Relaxed surfaces of La3AlO (Pm-3m)

Miller indices refer to the conventional cell with roughly a = 5.0 Å. A slab's termination, or an adsorbate's site, needn't be the most stable one. Unless it was free, the lattice is the bulk crystal's, which may come from another functional.

A (100) slab (2 Al, 6 La and 2 O atoms), relaxed in RPBE with the first 5 atoms held:
10
Lattice="5.0874 0 0 0 5.0874 0 0 0 23.2711" pbc="T T F"
La 2.544 0 10.364
La 0 2.544 10.364
O 2.544 2.544 10.364
Al 0 0 12.907
La 2.544 2.544 12.907
La 2.544 2.544 7.86
Al 0 0 8.258
La 2.544 0 15.409
La 0 2.544 15.409
O 2.544 2.544 15.495

A (100) slab (2 Al, 6 La and 2 O atoms), relaxed in RPBE with the first 5 atoms held:
10
Lattice="5.0874 0 0 0 5.0874 0 0 0 23.2711" pbc="T T F"
La 2.544 2.544 6.61
Al 0 0 7.008
La 2.544 0 9.114
La 0 2.544 9.114
O 2.544 2.544 9.114
La 2.544 2.544 11.653
Al 0 0 11.892
La 2.544 0 14.213
La 0 2.544 14.213
O 2.544 2.544 14.273

A (100) slab (2 Al, 6 La and 2 O atoms), relaxed in RPBE with the first 5 atoms held:
10
Lattice="5.0874 0 0 0 5.0874 0 0 0 23.2711" pbc="T T F"
O 2.544 2.544 6.526
La 2.544 0 6.612
La 0 2.544 6.612
Al 0 0 9.114
La 2.544 2.544 9.114
La 2.544 0 11.659
La 0 2.544 11.659
O 2.544 2.544 11.739
Al 0 0 13.772
La 2.544 2.544 14.193

A (100) slab with N added as an adsorbate (2 Al, 6 La, 1 N and 2 O atoms), relaxed in RPBE with the first 5 atoms held:
11
Lattice="5.0874 0 0 0 5.0874 0 0 0 23.2711" pbc="T T F"
La 2.544 2.544 6.61
Al 0 0 7.008
La 2.544 0 9.114
La 0 2.544 9.114
O 2.544 2.544 9.114
La 2.543 2.545 11.572
Al 5.086 0.002 12.013
N 5.086 0.001 14.113
La 2.542 0.002 14.167
O 2.541 2.546 14.211
La 5.085 2.546 14.167

A (100) slab with N added as an adsorbate (2 Al, 6 La, 1 N and 2 O atoms), relaxed in RPBE with the first 5 atoms held:
11
Lattice="5.0874 0 0 0 5.0874 0 0 0 23.2711" pbc="T T F"
O 2.544 2.544 6.526
La 2.544 0 6.612
La 0 2.544 6.612
Al 0 0 9.114
La 2.544 2.544 9.114
O 2.617 2.47 11.438
La 2.426 0.03 11.966
La 5.057 2.662 11.966
N 1.252 3.836 13.664
Al 5.005 0.083 14.144
La 2.325 2.763 15.089

A (100) slab with H added as an adsorbate (2 Al, 1 H, 6 La and 2 O atoms), relaxed in RPBE with the first 5 atoms held:
11
Lattice="5.0874 0 0 0 5.0874 0 0 0 23.2711" pbc="T T F"
La 2.544 2.544 6.61
Al 0 0 7.008
La 2.544 0 9.114
La 0 2.544 9.114
O 2.544 2.544 9.114
La 2.544 2.544 11.652
Al 0 0 11.81
La 2.544 0 14.199
La 0 2.544 14.199
O 2.544 2.545 14.307
H 0 5.084 15.096

A (100) slab with H added as an adsorbate (2 Al, 1 H, 6 La and 2 O atoms), relaxed in RPBE with the first 5 atoms held:
11
Lattice="5.0874 0 0 0 5.0874 0 0 0 23.2711" pbc="T T F"
O 2.544 2.544 6.526
La 2.544 0 6.612
La 0 2.544 6.612
Al 0 0 9.114
La 2.544 2.544 9.114
La 5.055 2.559 11.621
La 2.559 5.055 11.621
O 2.521 2.521 11.746
Al 0.006 0.006 13.837
La 2.346 2.346 14.219
H 0.757 0.757 15.239

A (100) slab with H added as an adsorbate (2 Al, 1 H, 6 La and 2 O atoms), relaxed in RPBE with the first 5 atoms held:
11
Lattice="5.0874 0 0 0 5.0874 0 0 0 23.2711" pbc="T T F"
O 2.544 2.544 6.526
La 2.544 0 6.612
La 0 2.544 6.612
Al 0 0 9.114
La 2.544 2.544 9.114
La 2.53 0 11.596
La 0.037 2.544 11.632
O 2.567 2.544 11.748
Al 0.04 0 13.815
La 2.767 2.544 14.22
H 3.969 0 15.13

A (100) slab with OH added as an adsorbate (2 Al, 1 H, 6 La and 3 O atoms), relaxed in RPBE with the first 5 atoms held:
12
Lattice="5.0874 0 0 0 5.0874 0 0 0 23.2711" pbc="T T F"
La 2.544 2.544 6.61
Al 0 0 7.008
La 2.544 0 9.114
La 0 2.544 9.114
O 2.544 2.544 9.114
La 2.544 2.543 11.672
Al 0 5.086 11.829
La 0 2.541 14.301
O 2.544 2.541 14.348
La 2.544 5.085 14.301
O 5.087 5.084 15.339
H 5.085 5.083 16.32

A (100) slab with OH added as an adsorbate (2 Al, 1 H, 6 La and 3 O atoms), relaxed in RPBE with the first 5 atoms held:
12
Lattice="5.0874 0 0 0 5.0874 0 0 0 23.2711" pbc="T T F"
La 2.544 2.544 6.61
Al 0 0 7.008
La 2.544 0 9.114
La 0 2.544 9.114
O 2.544 2.544 9.114
La 2.565 2.523 11.67
Al 5.042 0.046 11.928
O 2.449 2.637 14.166
La 0.018 2.429 14.365
La 2.658 5.069 14.366
O 3.954 1.133 16.12
H 4.496 0.592 16.719
